Relaxed structures: Cs6OSe2

Hydrostatic pressure was applied to Cs6OSe2. The atoms and the lattice relaxed at each pressure.

Cs6OSe2 (P-3m1), unstable to distortion according to a learned potential, relaxed in LDA (Quantum ESPRESSO):
{"group": "P-3m1", "cell": {"a": 7.706, "c": 5.985}, "sites": [["Cs", "6i", 0.1751, 0.3501, 0.7606], ["O", "1a", 0, 0, 0], ["Se", "2d", "1/3", "2/3", 0.2352]]}

Cs6OSe2 (P-3m1), unstable to distortion according to a learned potential, relaxed in mBEEF (VASP):
{"group": "P-3m1", "cell": {"a": 8.19, "c": 6.304}, "sites": [["Cs", "6i", 0.174, 0.3479, 0.7663], ["O", "1a", 0, 0, 0], ["Se", "2d", "1/3", "2/3", 0.2368]]}

Cs6OSe2 (P-3m1), at 0.5 GPa, relaxed in HSE06 (VASP):
{"group": "P-3m1", "cell": {"a": 8.004, "c": 6.178}, "sites": [["Cs", "6i", 0.1747, 0.3495, 0.7642], ["O", "1a", 0, 0, 0], ["Se", "2d", "1/3", "2/3", 0.2388]]}

Cs6OSe2 (P-3m1), at 0.5 GPa, relaxed in PBEsol (VASP):
{"group": "P-3m1", "cell": {"a": 7.848, "c": 6.067}, "sites": [["Cs", "6i", 0.1754, 0.3508, 0.7616], ["O", "1a", 0, 0, 0], ["Se", "2d", "1/3", "2/3", 0.236]]}

Cs6OSe2 (P-3m1), at 0.5 GPa, relaxed in r2SCAN (VASP):
{"group": "P-3m1", "cell": {"a": 7.983, "c": 6.171}, "sites": [["Cs", "6i", 0.1749, 0.3497, 0.7618], ["O", "1a", 0, 0, 0], ["Se", "2d", "1/3", "2/3", 0.2383]]}

Cs6OSe2 (P-3m1), at 0.5 GPa, relaxed in mBEEF (VASP):
{"group": "P-3m1", "cell": {"a": 8.113, "c": 6.235}, "sites": [["Cs", "6i", 0.1742, 0.3484, 0.7642], ["O", "1a", 0, 0, 0], ["Se", "2d", "1/3", "2/3", 0.2379]]}

Cs6OSe2 (P-3m1), at 0.5 GPa, relaxed in LDA (SIESTA):
{"group": "P-3m1", "cell": {"a": 7.676, "c": 5.97}, "sites": [["Cs", "6i", 0.175, 0.35, 0.7589], ["O", "1a", 0, 0, 0], ["Se", "2d", "1/3", "2/3", 0.2354]]}

Cs6OSe2 (P-3m1), at 1 GPa, relaxed in HSE06 (VASP):
{"group": "P-3m1", "cell": {"a": 7.935, "c": 6.123}, "sites": [["Cs", "6i", 0.1749, 0.3498, 0.7623], ["O", "1a", 0, 0, 0], ["Se", "2d", "1/3", "2/3", 0.239]]}

Cs6OSe2 (P-3m1), at 1 GPa, relaxed in PBEsol (VASP):
{"group": "P-3m1", "cell": {"a": 7.785, "c": 6.02}, "sites": [["Cs", "6i", 0.1755, 0.351, 0.7598], ["O", "1a", 0, 0, 0], ["Se", "2d", "1/3", "2/3", 0.2358]]}

Cs6OSe2 (P-3m1), at 1 GPa, relaxed in r2SCAN (VASP):
{"group": "P-3m1", "cell": {"a": 7.917, "c": 6.124}, "sites": [["Cs", "6i", 0.175, 0.3499, 0.7601], ["O", "1a", 0, 0, 0], ["Se", "2d", "1/3", "2/3", 0.2381]]}

Cs6OSe2 (P-3m1), at 1 GPa, relaxed in mBEEF (VASP):
{"group": "P-3m1", "cell": {"a": 8.043, "c": 6.181}, "sites": [["Cs", "6i", 0.1744, 0.3487, 0.7625], ["O", "1a", 0, 0, 0], ["Se", "2d", "1/3", "2/3", 0.2381]]}

Cs6OSe2 (P-3m1), at 1 GPa, relaxed in LDA (SIESTA):
{"group": "P-3m1", "cell": {"a": 7.627, "c": 5.932}, "sites": [["Cs", "6i", 0.1751, 0.3502, 0.7575], ["O", "1a", 0, 0, 0], ["Se", "2d", "1/3", "2/3", 0.235]]}

Cs6OSe2 (P-3m1), at 1.5 GPa, relaxed in HSE06 (VASP):
{"group": "P-3m1", "cell": {"a": 7.874, "c": 6.078}, "sites": [["Cs", "6i", 0.175, 0.3501, 0.7607], ["O", "1a", 0, 0, 0], ["Se", "2d", "1/3", "2/3", 0.2389]]}

Cs6OSe2 (P-3m1), at 1.5 GPa, relaxed in PBEsol (VASP):
{"group": "P-3m1", "cell": {"a": 7.728, "c": 5.98}, "sites": [["Cs", "6i", 0.1756, 0.3512, 0.7582], ["O", "1a", 0, 0, 0], ["Se", "2d", "1/3", "2/3", 0.2355]]}

Cs6OSe2 (P-3m1), at 1.5 GPa, relaxed in r2SCAN (VASP):
{"group": "P-3m1", "cell": {"a": 7.859, "c": 6.083}, "sites": [["Cs", "6i", 0.175, 0.3501, 0.7586], ["O", "1a", 0, 0, 0], ["Se", "2d", "1/3", "2/3", 0.2377]]}

Cs6OSe2 (P-3m1), at 1.5 GPa, relaxed in LDA (Quantum ESPRESSO):
{"group": "P-3m1", "cell": {"a": 7.551, "c": 5.878}, "sites": [["Cs", "6i", 0.1752, 0.3504, 0.7559], ["O", "1a", 0, 0, 0], ["Se", "2d", "1/3", "2/3", 0.2341]]}

Cs6OSe2 (P-3m1), at 1.5 GPa, relaxed in mBEEF (VASP):
{"group": "P-3m1", "cell": {"a": 7.978, "c": 6.135}, "sites": [["Cs", "6i", 0.1745, 0.349, 0.761], ["O", "1a", 0, 0, 0], ["Se", "2d", "1/3", "2/3", 0.2381]]}
